Relaxed structures from a DFT study of an O vacancy near the interface of amorphous SiO2 on amorphous InGaZnO4

They can include metastable forms and reference structures, such as a clean host or a free molecule. Learned potentials proposed many of the starting structures, and made any amorphous part.

A reaction's end (Ga20H2In20O149Si35Zn20, charge +2), relaxed in r2SCAN:
246
Lattice="11 0 0 0 11 0 0 0 26.3236" pbc="T T T"
O 4.823 10.301 0.032
Si 9.474 10.108 0.123
O 6.833 1.821 0.34
O 1.575 7.581 0.381
O 7.796 9.854 0.356
O 9.897 0.58 0.463
O 4.74 3.643 0.543
Zn 8.891 2.137 0.586
Zn 0.435 5.92 0.643
Ga 6.383 0.105 0.741
O 2.158 10.533 0.736
O 2.166 2.64 0.794
In 5.317 5.703 0.819
O 9.521 6.229 1.059
O 6.424 7.495 1.125
O 10.213 9.051 1.172
Ga 1.159 9.095 1.545
In 8.417 7.836 1.626
Zn 2.756 3.996 2.132
In 1.906 1.117 2.236
O 8.941 3.222 2.171
O 0.887 4.867 2.351
O 6.058 10.732 2.482
O 4.168 5.367 2.595
Zn 4.611 9.367 2.689
O 2.519 8.453 2.792
Ga 10.547 3.627 2.883
H 10.737 7.108 2.974
O 0.753 10.36 3.025
O 5.92 2.723 3.141
O 0.391 2.073 3.345
H 0.213 7.561 3.346
O 3.48 10.898 3.276
Zn 7.793 2.454 3.496
O 3.08 2.571 3.498
Zn 3.504 6.962 3.624
O 8.197 8.56 3.556
Ga 5.394 4.388 3.696
O 6.901 5.434 3.79
Zn 7.356 10.269 3.893
In 4.992 1.125 4.041
O 8.538 0.775 4.238
O 5.027 8.131 4.152
Ga 2.166 9.864 4.155
Zn 0.652 5.578 4.436
Zn 6.689 7.268 4.464
In 10.627 0.58 4.623
O 10.144 4.401 4.58
O 2.371 6.134 4.951
Ga 2.535 2.224 5.236
In 9.498 8.34 5.221
O 6.062 10.761 5.282
O 1.762 0.548 5.377
O 4.7 4.516 5.407
In 8.149 4.886 5.472
O 7.223 2.991 5.558
O 2.71 8.968 5.648
O 10.879 9.717 5.644
O 8.168 6.93 5.726
O 4.257 1.88 5.944
O 0.044 6.9 5.995
Zn 4.954 9.186 6.006
O 1.78 3.6 6.252
Ga 3.168 4.969 6.348
In 7.924 1.115 6.398
O 10.092 1.696 6.365
Zn 10.754 3.502 6.416
Ga 1.83 7.508 6.421
Ga 5.574 3.38 6.678
O 8.393 10.082 6.869
O 6.064 7.932 7.091
In 1.997 10.431 7.238
O 9.383 4.717 7.255
O 2.989 6.429 7.42
O 6.587 4.801 7.544
O 6.126 1.691 7.639
Ga 10.118 6.425 7.617
O 4.165 10.106 7.624
Ga 4.455 0.917 7.712
Zn 10.243 9.591 7.657
Ga 7.524 8.735 7.824
O 3.947 3.88 7.882
O 1.366 8.521 8.008
O 2.682 1.264 8.136
O 9.231 7.946 8.149
Zn 10.316 1.529 8.428
Zn 5.614 6.572 8.392
O 8.452 2.128 8.464
Ga 2.331 3.011 8.477
O 0.328 10.902 8.493
Ga 7.913 3.966 8.599
O 0.478 3.146 8.763
O 0.442 5.939 8.788
In 2.244 6.991 9.374
Ga 6.722 1.481 9.486
O 4.283 7.667 9.53
O 6.944 9.359 9.476
O 4.947 0.728 9.739
Zn 4.774 4.101 9.844
Ga 10.737 4.526 9.778
In 4.777 9.617 9.787
O 6.568 3.326 9.902
O 8.91 4.926 9.867
Zn 0.899 9.767 10.135
O 3.071 3.038 10.242
O 6.268 6.188 10.356
O 3.476 5.557 10.552
O 2.805 10.148 10.779
O 7.617 0.78 10.919
O 10.261 10.503 10.861
O 1.32 8.036 11.02
In 8.335 9.745 10.984
In 3.117 1.153 11.052
Ga 7.907 5.897 11.17
Ga 4.75 6.762 11.309
O 9.757 2.648 11.412
O 0.517 5.003 11.37
Zn 2.353 4.302 11.545
O 8.931 7.361 11.624
Ga 10.55 1.027 11.9
In 7.716 2.709 11.871
O 1.259 1.697 12.008
O 4.789 8.568 12.011
O 5.664 2.566 12.339
In 0.115 6.971 12.345
O 7.566 4.716 12.546
Zn 10.538 3.932 12.692
In 2.709 8.985 12.754
O 7.584 9.544 12.893
O 3.582 1.154 13.106
O 4.556 5.791 13.052
O 9.894 0.135 13.436
O 2.181 6.933 13.354
Si 5.095 1.595 13.549
O 2.448 4.239 13.469
Zn 8.491 7.915 13.549
Ga 5.755 9.251 13.539
O 5.922 0.197 13.665
O 10.197 5.6 13.666
O 10.377 8.466 13.659
O 1.345 10.218 13.711
Zn 7.888 0.256 13.897
In 5.936 4.294 13.905
Si 3.11 5.697 13.892
In 1.9 2.126 14.04
O 8.204 2.184 14.033
Si 10.819 9.951 14.133
O 10.838 2.744 14.161
O 6.608 7.76 14.353
O 4.072 9.257 14.504
O 5.095 2.603 14.784
Si 9.45 2.629 15.011
Si 9.745 5.55 15.225
O 8.634 6.74 15.429
O 6.368 5.341 15.549
O 3.435 5.72 15.472
O 9.09 4.113 15.56
Si 6.976 6.791 15.619
O 10.39 10.088 15.704
O 2.093 2.132 16.012
O 0.034 5.79 16.145
Si 4.041 9.75 16.077
O 9.717 1.615 16.233
O 5.399 10.605 16.265
O 7.908 10.822 16.396
O 2.75 10.626 16.458
Si 9.516 0.064 16.649
O 4.415 3.798 17.041
Si 3.598 5.167 17.002
O 6.601 7.505 17.009
O 4.159 8.523 17.108
Si 6.527 0.222 17.219
Si 2.475 1.087 17.152
O 6.324 1.82 17.35
O 2.097 4.98 17.6
Si 0.595 5.571 17.637
Si 4.994 2.587 17.913
Si 5.223 7.57 17.867
O 3.806 1.486 18.011
O 4.444 6.168 17.961
O 1.27 0.973 18.224
O 9.911 10.816 18.182
O 0.622 7.043 18.314
O 10.601 4.601 18.479
O 6.521 10.574 18.704
Si 10.917 0.758 19.052
O 10.072 2.121 19.293
O 5.731 8.132 19.309
O 5.443 3.17 19.368
O 2.663 8.154 19.631
Si 10.381 3.629 19.751
Si 1.222 7.416 19.752
Si 5.913 9.652 19.882
O 4.401 10.044 20.336
O 3.209 4.049 20.378
O 0.273 0.069 20.46
O 0.23 8.425 20.534
O 0.73 3.53 20.625
Si 4.793 3.926 20.621
O 1.424 6.059 20.602
O 9.206 4.203 20.737
O 5.322 5.451 20.842
Si 3.39 8.906 20.874
Si 1.854 4.577 21.049
O 6.794 9.77 21.232
Si 0.656 9.777 21.331
O 2.233 9.671 21.708
O 4.126 7.755 21.775
O 5.08 3.097 21.981
Si 5.072 6.476 22.063
Si 8.916 4.016 22.313
O 7.663 3.036 22.544
O 6.534 7.003 22.486
O 2.011 4.622 22.655
O 10.885 9.864 22.732
Si 6.804 10.396 22.741
O 6.134 0.865 22.773
Si 6.202 2.459 22.939
O 8.968 8.054 22.899
O 10.267 3.516 23.05
O 8.579 5.428 23.113
O 8.374 10.617 23.123
O 4.42 5.624 23.315
Si 7.91 6.91 23.279
Si 9.498 9.506 23.418
Si 2.954 5.135 23.835
O 6.101 9.455 23.842
O 5.858 2.867 24.477
O 2.3 6.486 24.492
Si 10.654 3.505 24.623
O 0.844 2.441 24.861
O 3.012 3.883 24.886
O 7.623 6.981 24.898
O 2.896 9.189 25.009
O 9.794 9.469 25.006
O 3.118 1.073 25.201
O 10.943 4.996 25.277
O 9.224 3.2 25.364
Si 2.339 2.517 25.493
Si 2.743 7.633 25.532
In 6.071 8.411 25.544
In 8.754 5.29 25.695
Si 3.256 10.567 25.83
Si 6.045 3.159 26.049
O 4.263 7.222 26.027
O 6.932 4.537 26.297

A reaction's end (Ga20H2In20O149Si35Zn20, charge +2), relaxed in r2SCAN:
246
Lattice="11 0 0 0 11 0 0 0 26.3236" pbc="T T T"
O 7.634 9.842 0.236
Si 9.302 9.966 0.179
O 6.8 1.832 0.344
O 1.586 7.496 0.434
Zn 8.871 2.078 0.638
O 4.688 3.642 0.563
Zn 0.424 5.803 0.63
Ga 6.301 0.114 0.691
O 9.727 0.387 0.784
O 2.149 2.549 0.767
In 5.313 5.708 0.819
O 2.123 10.391 0.757
O 9.505 6.013 1.056
O 6.485 7.412 1.122
O 10.04 8.845 1.167
Ga 1.006 8.975 1.536
In 8.398 7.481 1.882
Zn 2.93 3.916 2.029
H 10.658 10.951 2.069
In 1.982 1.05 2.214
O 9.092 3.116 2.246
O 1.005 4.809 2.292
O 6.122 10.933 2.479
O 4.19 5.402 2.608
O 0.376 10.59 2.684
Ga 10.678 3.622 2.954
O 1.857 8.371 3.101
O 5.968 2.882 3.182
Zn 4.988 9.51 3.166
O 3.391 10.733 3.275
O 3.188 2.462 3.43
H 10.501 7.029 3.365
O 0.59 2.122 3.513
Zn 7.808 2.536 3.529
Zn 3.379 7.009 3.586
O 8.069 8.562 3.624
Ga 5.495 4.568 3.742
O 7.001 5.625 3.876
In 4.967 1.225 3.963
Zn 7.442 10.337 4
Zn 0.63 5.887 4.118
O 4.958 7.949 4.186
O 8.513 0.878 4.347
Ga 2.095 9.809 4.289
O 10.266 4.479 4.597
In 10.604 0.681 4.691
In 9.844 8.07 4.752
O 2.343 6.109 4.939
Zn 6.715 7.364 4.887
O 5.779 10.546 5.013
Ga 2.509 2.174 5.167
O 1.754 0.456 5.347
O 4.75 4.571 5.425
O 10.834 9.716 5.437
In 8.305 4.964 5.467
O 7.277 3.13 5.598
O 2.748 8.938 5.759
O 4.243 1.857 5.899
O 8.465 6.994 5.859
O 0.139 6.968 6.125
Zn 4.83 9.139 6.066
O 1.856 3.542 6.25
Ga 3.155 4.963 6.275
O 10.187 1.841 6.391
Zn 10.862 3.672 6.441
In 8.06 1.356 6.513
Ga 1.865 7.481 6.535
Ga 5.618 3.483 6.723
O 6.154 7.911 6.938
O 8.27 10.312 6.902
O 9.421 4.792 7.318
In 2.048 10.435 7.325
Zn 10.123 9.735 7.39
O 2.991 6.344 7.455
O 6.156 1.759 7.61
O 6.61 4.898 7.613
Ga 10.031 6.6 7.605
Ga 4.487 0.964 7.677
O 4.222 10.142 7.658
Ga 7.531 8.842 7.767
O 4.016 3.866 7.88
O 2.702 1.278 8.13
O 1.516 8.563 8.149
O 9.232 8.149 8.228
Ga 2.384 3.037 8.45
Zn 5.685 6.599 8.402
O 0.268 10.908 8.37
Zn 10.399 1.613 8.471
O 8.512 2.214 8.496
Ga 7.945 4.039 8.639
O 0.537 3.249 8.732
O 0.38 6.109 8.817
In 2.294 6.961 9.425
O 6.896 9.323 9.445
Ga 6.72 1.501 9.491
O 4.351 7.649 9.486
O 4.962 0.76 9.712
Ga 10.772 4.641 9.729
Zn 4.798 4.099 9.849
In 4.771 9.625 9.801
O 6.593 3.341 9.909
O 8.94 4.927 9.936
Zn 0.877 9.648 10.011
O 3.091 3.039 10.23
O 6.32 6.202 10.403
O 3.517 5.551 10.573
O 2.806 10.141 10.719
O 10.299 10.447 10.809
O 7.648 0.751 10.871
In 8.362 9.691 10.899
In 3.116 1.142 11.023
O 1.373 8.016 11.074
Ga 7.94 5.89 11.232
Ga 4.794 6.75 11.328
O 9.78 2.579 11.407
O 0.554 4.987 11.355
Zn 2.38 4.279 11.55
O 8.98 7.349 11.642
Ga 10.579 0.959 11.868
In 7.752 2.686 11.864
O 1.272 1.669 11.993
O 4.776 8.555 12
O 5.702 2.528 12.329
In 0.145 6.933 12.37
O 7.588 4.682 12.575
Zn 10.586 3.87 12.656
In 2.698 8.963 12.736
O 7.577 9.512 12.809
O 3.602 1.127 13.076
O 4.578 5.77 13.067
O 9.909 0.081 13.402
O 2.196 6.9 13.377
Si 5.113 1.564 13.532
O 2.474 4.202 13.469
Zn 8.514 7.935 13.545
Ga 5.758 9.231 13.525
O 5.936 0.163 13.658
O 10.224 5.537 13.653
O 10.409 8.429 13.686
O 1.363 10.21 13.721
Zn 7.908 0.219 13.797
In 5.953 4.26 13.912
Si 3.127 5.664 13.9
In 1.915 2.075 14.031
O 8.219 2.134 14.014
Si 10.837 9.924 14.139
O 10.853 2.701 14.157
O 6.642 7.776 14.363
O 4.074 9.229 14.491
O 5.1 2.568 14.77
Si 9.46 2.585 14.997
Si 9.751 5.5 15.206
O 8.649 6.699 15.406
O 9.082 4.069 15.539
O 6.361 5.338 15.541
O 3.439 5.678 15.482
Si 6.994 6.776 15.614
O 10.39 10.071 15.7
O 2.1 2.075 16.004
O 0.031 5.732 16.145
Si 4.044 9.708 16.069
O 9.709 1.581 16.231
O 5.392 10.577 16.258
O 7.904 10.776 16.425
O 2.746 10.567 16.467
Si 9.507 0.032 16.653
O 4.407 3.755 17.048
Si 3.599 5.13 17.01
O 6.625 7.472 17.016
Si 2.474 1.034 17.15
O 4.176 8.475 17.091
Si 6.518 0.186 17.221
O 6.32 1.785 17.354
O 2.097 4.957 17.613
Si 0.586 5.528 17.64
Si 4.984 2.541 17.916
Si 5.238 7.528 17.862
O 3.802 1.435 18.009
O 4.459 6.126 17.963
O 1.27 0.936 18.225
O 9.917 10.772 18.182
O 0.59 7.002 18.317
O 10.597 4.553 18.485
O 6.484 10.542 18.709
Si 10.918 0.714 19.053
O 10.065 2.072 19.295
O 5.725 8.091 19.311
O 5.417 3.114 19.381
O 2.634 8.103 19.638
Si 10.36 3.58 19.754
Si 1.187 7.376 19.755
Si 5.889 9.613 19.884
O 4.375 9.986 20.35
O 3.171 4.016 20.367
O 0.276 0.028 20.465
O 0.199 8.387 20.543
Si 4.751 3.869 20.624
O 1.38 6.019 20.607
O 0.695 3.489 20.651
O 9.167 4.142 20.731
O 5.299 5.384 20.859
Si 3.367 8.845 20.885
Si 1.822 4.541 21.05
O 6.773 9.747 21.231
Si 0.638 9.734 21.342
O 2.211 9.605 21.727
O 4.102 7.688 21.781
O 5.003 3.028 21.987
Si 5.056 6.417 22.074
Si 8.867 3.966 22.304
O 6.527 6.944 22.468
O 7.583 3.031 22.554
O 1.987 4.59 22.655
O 10.864 9.836 22.743
Si 6.774 10.354 22.747
O 6.096 0.822 22.808
O 8.953 8.037 22.938
Si 6.135 2.418 22.951
O 10.194 3.416 23.052
O 8.585 5.394 23.106
O 8.346 10.6 23.118
O 4.405 5.564 23.333
Si 7.896 6.876 23.274
Si 9.473 9.502 23.435
Si 2.943 5.05 23.845
O 6.093 9.378 23.826
O 5.778 2.836 24.487
Si 10.604 3.408 24.616
O 2.298 6.367 24.574
O 2.982 3.756 24.849
O 0.784 2.333 24.859
O 7.607 6.922 24.888
O 2.848 9.096 24.999
O 9.771 9.536 25.031
O 3.037 0.956 25.187
O 10.907 4.904 25.243
O 9.195 3.087 25.392
Si 2.29 2.408 25.461
In 8.723 5.219 25.64
Si 2.743 7.557 25.564
In 6.125 8.401 25.581
Si 3.208 10.46 25.835
O 4.275 7.208 26.049
Si 5.992 3.146 26.052
O 6.893 4.506 26.287
O 4.787 10.272 26.319

A reaction's end (Ga20H2In20O149Si35Zn20, charge +2), relaxed in r2SCAN:
246
Lattice="11 0 0 0 11 0 0 0 26.3236" pbc="T T T"
Si 9.405 10.083 0.12
O 6.807 1.861 0.322
O 7.727 9.854 0.281
O 1.566 7.573 0.372
O 9.823 0.55 0.494
O 4.703 3.669 0.546
Zn 8.867 2.142 0.586
Ga 6.361 0.134 0.681
Zn 0.446 5.9 0.65
O 2.13 10.461 0.732
O 2.16 2.584 0.771
In 5.313 5.739 0.818
O 9.52 6.185 1.08
O 6.436 7.502 1.131
O 10.129 9.025 1.19
Ga 1.058 9.066 1.546
In 8.396 7.753 1.717
Zn 2.907 3.912 2.04
In 1.899 1.065 2.21
O 8.979 3.218 2.184
O 0.971 4.846 2.325
O 6.198 10.9 2.465
O 4.197 5.368 2.6
Ga 10.599 3.644 2.861
O 2.001 8.233 2.986
O 0.712 10.43 3.016
Zn 5.026 9.464 3.064
O 5.952 2.817 3.176
H 10.586 7.057 3.172
O 3.504 10.728 3.202
H 0.256 7.438 3.254
O 0.458 2.118 3.363
O 3.14 2.461 3.451
Zn 7.806 2.472 3.496
Zn 3.42 6.978 3.524
O 8.194 8.585 3.609
Ga 5.474 4.497 3.732
In 4.948 1.173 3.949
O 6.964 5.556 3.888
Zn 7.449 10.338 3.977
Ga 2.133 9.809 4.115
O 4.988 7.957 4.167
O 8.556 0.854 4.341
Zn 0.776 5.561 4.369
In 10.671 0.646 4.631
O 10.225 4.442 4.563
Zn 6.666 7.284 4.857
O 2.44 6.134 4.977
In 9.69 8.269 5.042
O 5.832 10.562 5.042
Ga 2.57 2.213 5.224
O 1.803 0.537 5.353
O 4.758 4.544 5.429
In 8.281 4.908 5.443
O 7.281 3.065 5.594
O 2.72 8.988 5.656
O 10.822 9.788 5.673
O 8.381 6.944 5.831
O 4.309 1.888 5.918
O 0.126 6.939 5.996
Zn 4.823 9.153 6.024
O 1.843 3.619 6.196
Ga 3.214 4.98 6.345
O 10.216 1.774 6.395
In 8.087 1.3 6.496
Zn 10.853 3.592 6.466
Ga 1.886 7.514 6.452
Ga 5.625 3.414 6.691
O 6.12 7.899 6.952
O 8.28 10.263 6.959
In 1.994 10.456 7.235
O 9.435 4.766 7.278
O 3.035 6.423 7.444
O 6.17 1.704 7.627
O 6.6 4.85 7.593
Ga 10.075 6.546 7.567
Zn 10.126 9.756 7.601
O 4.183 10.117 7.643
Ga 4.485 0.929 7.679
Ga 7.505 8.796 7.792
O 3.994 3.886 7.892
O 1.465 8.561 8.048
O 2.705 1.291 8.095
O 9.228 8.073 8.172
Zn 5.638 6.579 8.376
Zn 10.4 1.612 8.495
O 8.524 2.205 8.483
Ga 2.4 3.029 8.504
O 0.325 10.935 8.488
Ga 7.935 4.016 8.629
O 0.55 3.243 8.74
O 0.416 6.071 8.761
In 2.28 7.008 9.384
Ga 6.714 1.485 9.483
O 4.341 7.658 9.503
O 6.9 9.281 9.476
O 4.947 0.745 9.719
Ga 10.77 4.64 9.717
In 4.766 9.626 9.794
O 6.597 3.322 9.911
Zn 4.817 4.125 9.867
O 8.937 4.942 9.898
Zn 0.901 9.72 10.079
O 3.115 3.038 10.264
O 6.279 6.149 10.383
O 3.483 5.569 10.556
O 2.815 10.143 10.764
O 7.63 0.739 10.868
In 8.338 9.689 10.948
O 10.273 10.44 10.86
O 1.35 8.028 11.042
In 3.131 1.145 11.059
Ga 7.919 5.882 11.206
O 0.533 5.001 11.345
Ga 4.771 6.756 11.315
O 9.762 2.58 11.407
Zn 2.366 4.304 11.546
O 8.94 7.352 11.634
Ga 10.564 0.968 11.895
In 7.732 2.663 11.87
O 1.266 1.666 11.996
O 4.785 8.554 12.01
O 5.681 2.53 12.329
In 0.135 6.953 12.356
Zn 10.546 3.894 12.644
O 7.589 4.675 12.558
In 2.708 8.969 12.751
O 7.583 9.525 12.866
O 3.591 1.137 13.112
O 4.571 5.769 13.054
O 9.904 0.1 13.44
O 2.193 6.912 13.36
Si 5.108 1.574 13.548
O 2.46 4.22 13.467
Ga 5.758 9.234 13.537
O 10.213 5.561 13.646
Zn 8.503 7.917 13.555
O 5.931 0.173 13.663
O 10.395 8.437 13.678
O 1.355 10.202 13.722
Zn 7.899 0.22 13.891
In 5.956 4.273 13.906
Si 3.124 5.677 13.895
In 1.901 2.106 14.034
O 8.211 2.148 14.027
O 10.843 2.727 14.141
Si 10.832 9.925 14.147
O 6.62 7.757 14.362
O 4.075 9.239 14.502
O 5.114 2.585 14.779
Si 9.46 2.603 14.996
Si 9.755 5.518 15.204
O 8.645 6.711 15.408
O 9.092 4.086 15.543
O 6.37 5.33 15.548
O 3.443 5.704 15.474
Si 6.989 6.775 15.619
O 10.395 10.064 15.714
O 2.095 2.1 16.006
O 0.04 5.76 16.132
Si 4.047 9.729 16.076
O 9.731 1.593 16.22
O 5.399 10.596 16.256
O 7.91 10.81 16.392
O 2.752 10.594 16.467
Si 9.518 0.048 16.649
O 4.41 3.778 17.037
Si 3.603 5.154 17.004
O 6.625 7.481 17.016
O 4.183 8.502 17.104
Si 6.527 0.209 17.213
Si 2.475 1.06 17.151
O 6.324 1.806 17.348
O 2.101 4.976 17.601
Si 0.594 5.557 17.629
Si 4.99 2.568 17.91
Si 5.244 7.549 17.87
O 3.805 1.464 18.007
O 4.46 6.148 17.962
O 1.268 0.953 18.222
O 9.906 10.803 18.184
O 0.61 7.033 18.3
O 10.6 4.588 18.472
O 6.514 10.557 18.696
Si 10.914 0.746 19.052
O 10.068 2.109 19.286
O 5.744 8.115 19.313
O 5.434 3.152 19.364
O 2.653 8.137 19.621
Si 10.373 3.617 19.745
Si 1.208 7.406 19.739
Si 5.912 9.64 19.881
O 4.397 10.018 20.334
O 3.196 4.044 20.364
O 0.267 0.061 20.463
O 0.218 8.418 20.522
O 0.719 3.518 20.624
Si 4.778 3.908 20.614
O 1.404 6.048 20.589
O 9.193 4.19 20.728
O 5.317 5.427 20.843
Si 3.381 8.883 20.868
Si 1.841 4.569 21.039
O 6.794 9.787 21.227
Si 0.648 9.763 21.328
O 2.225 9.65 21.701
O 4.109 7.725 21.768
O 5.05 3.067 21.971
Si 5.062 6.453 22.062
Si 8.896 4.013 22.304
O 7.634 3.046 22.538
O 6.522 6.989 22.478
O 1.999 4.617 22.644
O 10.879 9.847 22.73
Si 6.801 10.393 22.745
O 6.13 0.863 22.809
Si 6.178 2.46 22.942
O 8.954 8.052 22.898
O 10.241 3.505 23.047
O 8.572 5.428 23.102
O 8.371 10.614 23.132
O 4.414 5.595 23.313
Si 7.896 6.906 23.274
Si 9.492 9.498 23.422
Si 2.948 5.101 23.831
O 6.098 9.428 23.819
O 5.819 2.901 24.469
O 2.305 6.442 24.515
Si 10.623 3.498 24.62
O 0.796 2.415 24.862
O 2.989 3.827 24.859
O 7.612 6.974 24.893
O 2.891 9.159 24.985
O 9.793 9.459 25.012
O 3.061 1.022 25.177
O 10.927 4.984 25.278
O 9.19 3.203 25.362
Si 2.301 2.469 25.465
Si 2.739 7.614 25.53
In 6.089 8.438 25.558
In 8.741 5.297 25.694
Si 3.234 10.527 25.825
Si 6.011 3.188 26.041
O 4.265 7.231 26.032
O 6.903 4.558 26.302
O 4.816 10.322 26.316

A reaction's end (Ga20H2In20O149Si35Zn20, charge +2), relaxed in HSE06:
246
Lattice="11 0 0 0 11 0 0 0 26.3236" pbc="T T T"
Si 9.325 10.075 0.073
O 7.658 9.874 0.221
O 6.767 1.878 0.327
O 9.762 0.535 0.433
O 1.526 7.605 0.39
O 4.678 3.698 0.523
Zn 8.846 2.151 0.564
Zn 0.407 5.869 0.639
Ga 6.314 0.149 0.666
O 2.176 2.541 0.748
O 2.108 10.476 0.702
In 5.312 5.748 0.811
O 9.492 6.177 1.032
O 6.471 7.473 1.092
O 10.061 9.041 1.163
Ga 0.982 9.128 1.454
In 8.404 7.7 1.758
Zn 2.96 3.872 2.017
In 1.907 1.043 2.194
O 9.012 3.196 2.182
O 0.973 4.796 2.281
O 6.204 10.912 2.451
O 4.273 5.329 2.615
Ga 10.632 3.597 2.874
O 2.175 8.196 2.926
O 0.754 10.318 2.99
Zn 5.075 9.482 3.145
O 5.965 2.809 3.194
O 3.509 10.713 3.196
O 0.422 2.011 3.318
H 1.44 7.664 3.264
O 3.118 2.416 3.441
H 10.817 7.167 3.411
Zn 7.822 2.472 3.48
O 8.152 8.558 3.61
Zn 3.622 6.86 3.691
Ga 5.54 4.484 3.776
In 4.96 1.172 3.942
O 7.001 5.564 3.944
Zn 7.489 10.335 3.976
Zn 0.664 5.707 4.246
O 5.066 7.959 4.239
Ga 2.159 9.89 4.172
O 8.537 0.873 4.365
O 10.261 4.394 4.573
In 10.631 0.623 4.654
In 9.896 8.07 4.758
O 2.393 6.1 4.941
Zn 6.795 7.325 4.912
O 5.822 10.532 4.989
Ga 2.573 2.17 5.226
O 1.773 0.493 5.349
O 4.74 4.527 5.438
In 8.342 4.914 5.457
O 7.279 3.115 5.616
O 10.684 9.742 5.575
O 2.682 8.958 5.651
O 8.541 6.943 5.821
O 4.296 1.834 5.888
O 0.181 6.925 6.105
Zn 4.872 9.141 6.055
O 1.852 3.564 6.197
Ga 3.166 4.947 6.321
O 10.214 1.785 6.386
In 8.085 1.365 6.514
Zn 10.869 3.609 6.474
Ga 1.889 7.501 6.518
Ga 5.632 3.464 6.735
O 6.196 7.908 6.97
O 8.209 10.39 7.1
O 9.439 4.779 7.311
In 2.006 10.44 7.274
O 3.016 6.369 7.445
Zn 10.071 9.77 7.471
O 6.145 1.756 7.626
O 6.594 4.872 7.645
Ga 10.035 6.596 7.568
O 4.194 10.118 7.626
Ga 4.487 0.932 7.666
Ga 7.52 8.853 7.846
O 3.982 3.855 7.891
O 2.702 1.278 8.06
O 1.554 8.567 8.112
O 9.218 8.121 8.213
Zn 5.699 6.604 8.422
O 0.293 10.898 8.436
Zn 10.401 1.602 8.486
O 8.521 2.227 8.484
Ga 2.397 3.001 8.511
O 0.554 3.25 8.736
Ga 7.939 4.023 8.651
O 0.384 6.121 8.799
In 2.291 6.974 9.41
Ga 6.692 1.497 9.48
O 4.343 7.644 9.51
O 6.871 9.254 9.533
O 4.941 0.727 9.697
Ga 10.775 4.661 9.706
In 4.744 9.614 9.796
O 6.59 3.321 9.923
Zn 4.8 4.09 9.863
O 8.943 4.908 9.934
Zn 0.877 9.663 10.054
O 3.101 2.997 10.27
O 6.307 6.171 10.42
O 3.505 5.544 10.563
O 7.625 0.748 10.841
O 2.819 10.134 10.766
In 8.33 9.731 10.944
O 10.276 10.43 10.862
In 3.133 1.12 11.097
O 1.364 7.998 11.071
Ga 7.935 5.856 11.235
O 0.539 4.972 11.345
Ga 4.783 6.737 11.331
O 9.768 2.526 11.447
Zn 2.37 4.288 11.549
O 8.975 7.296 11.673
Ga 10.584 0.929 11.932
In 7.746 2.636 11.881
O 1.281 1.627 12.039
O 4.763 8.523 12.036
O 5.705 2.489 12.332
In 0.129 6.921 12.366
Zn 10.56 3.857 12.648
O 7.584 4.635 12.566
In 2.701 8.924 12.765
O 7.578 9.508 12.845
O 3.609 1.146 13.132
O 4.578 5.739 13.065
O 2.203 6.876 13.368
O 9.918 0.047 13.459
O 2.479 4.193 13.472
Ga 5.758 9.213 13.543
Si 5.133 1.557 13.557
Zn 8.511 7.91 13.551
O 5.938 0.149 13.682
O 10.231 5.518 13.658
O 10.406 8.395 13.707
O 1.363 10.142 13.746
Zn 7.908 0.185 13.915
In 5.972 4.26 13.914
Si 3.134 5.649 13.903
O 8.239 2.108 14.031
In 1.92 2.107 14.057
O 10.862 2.696 14.159
Si 10.842 9.879 14.174
O 6.652 7.772 14.397
O 4.084 9.225 14.514
O 5.158 2.575 14.778
Si 9.477 2.568 15.004
Si 9.764 5.48 15.209
O 8.659 6.672 15.413
O 9.102 4.049 15.549
O 6.37 5.332 15.539
O 3.444 5.674 15.482
Si 7.012 6.761 15.632
O 10.387 10.027 15.735
O 2.104 2.043 16.018
O 0.044 5.726 16.137
Si 4.061 9.702 16.087
O 9.742 1.558 16.227
O 5.4 10.584 16.276
O 7.908 10.799 16.419
O 2.763 10.547 16.501
Si 9.519 0.02 16.665
O 4.392 3.751 17.05
Si 3.605 5.137 17.012
O 6.658 7.443 17.043
O 4.216 8.465 17.094
Si 6.524 0.197 17.234
Si 2.479 1.015 17.17
O 6.314 1.791 17.377
O 2.104 4.985 17.615
Si 0.591 5.545 17.634
Si 4.974 2.546 17.926
Si 5.267 7.519 17.873
O 3.8 1.437 18.025
O 4.476 6.123 17.961
O 1.274 0.91 18.239
O 9.908 10.781 18.198
O 0.581 7.024 18.295
O 10.604 4.572 18.477
O 6.508 10.541 18.711
Si 10.915 0.724 19.059
O 10.082 2.093 19.276
O 5.744 8.098 19.317
O 5.397 3.135 19.381
O 2.62 8.136 19.608
Si 10.361 3.601 19.741
Si 1.181 7.401 19.73
Si 5.896 9.621 19.882
O 4.377 9.995 20.323
O 3.159 4.023 20.402
O 0.252 0.052 20.479
O 0.196 8.41 20.518
O 0.686 3.521 20.649
Si 4.741 3.884 20.63
O 1.384 6.044 20.572
O 9.158 4.153 20.701
O 5.28 5.401 20.851
Si 3.355 8.868 20.854
Si 1.807 4.574 21.052
O 6.764 9.778 21.231
Si 0.631 9.748 21.329
O 4.072 7.706 21.748
O 2.207 9.634 21.697
O 5.022 3.043 21.98
Si 5.024 6.44 22.054
Si 8.864 3.993 22.277
O 7.605 3.029 22.524
O 6.483 6.978 22.456
O 1.946 4.665 22.656
O 10.861 9.819 22.732
Si 6.778 10.381 22.744
O 6.112 0.849 22.824
Si 6.157 2.444 22.942
O 8.921 8.037 22.854
O 10.203 3.49 23.03
O 8.541 5.417 23.047
O 8.352 10.597 23.111
Si 7.867 6.89 23.228
O 4.371 5.6 23.314
Si 9.461 9.473 23.396
Si 2.916 5.098 23.841
O 6.083 9.415 23.819
O 5.805 2.897 24.465
Si 10.585 3.505 24.6
O 2.296 6.413 24.59
O 2.96 3.797 24.829
O 7.592 6.953 24.845
O 0.75 2.422 24.869
O 2.859 9.148 24.983
O 9.734 9.417 24.989
O 3.006 1.004 25.116
O 10.887 4.99 25.242
O 9.156 3.222 25.346
Si 2.266 2.449 25.439
Si 2.724 7.618 25.564
In 6.107 8.431 25.551
In 8.709 5.305 25.659
Si 3.211 10.53 25.788
Si 5.987 3.2 26.031
O 4.247 7.258 26.077
O 6.88 4.563 26.29
O 4.778 10.351 26.29
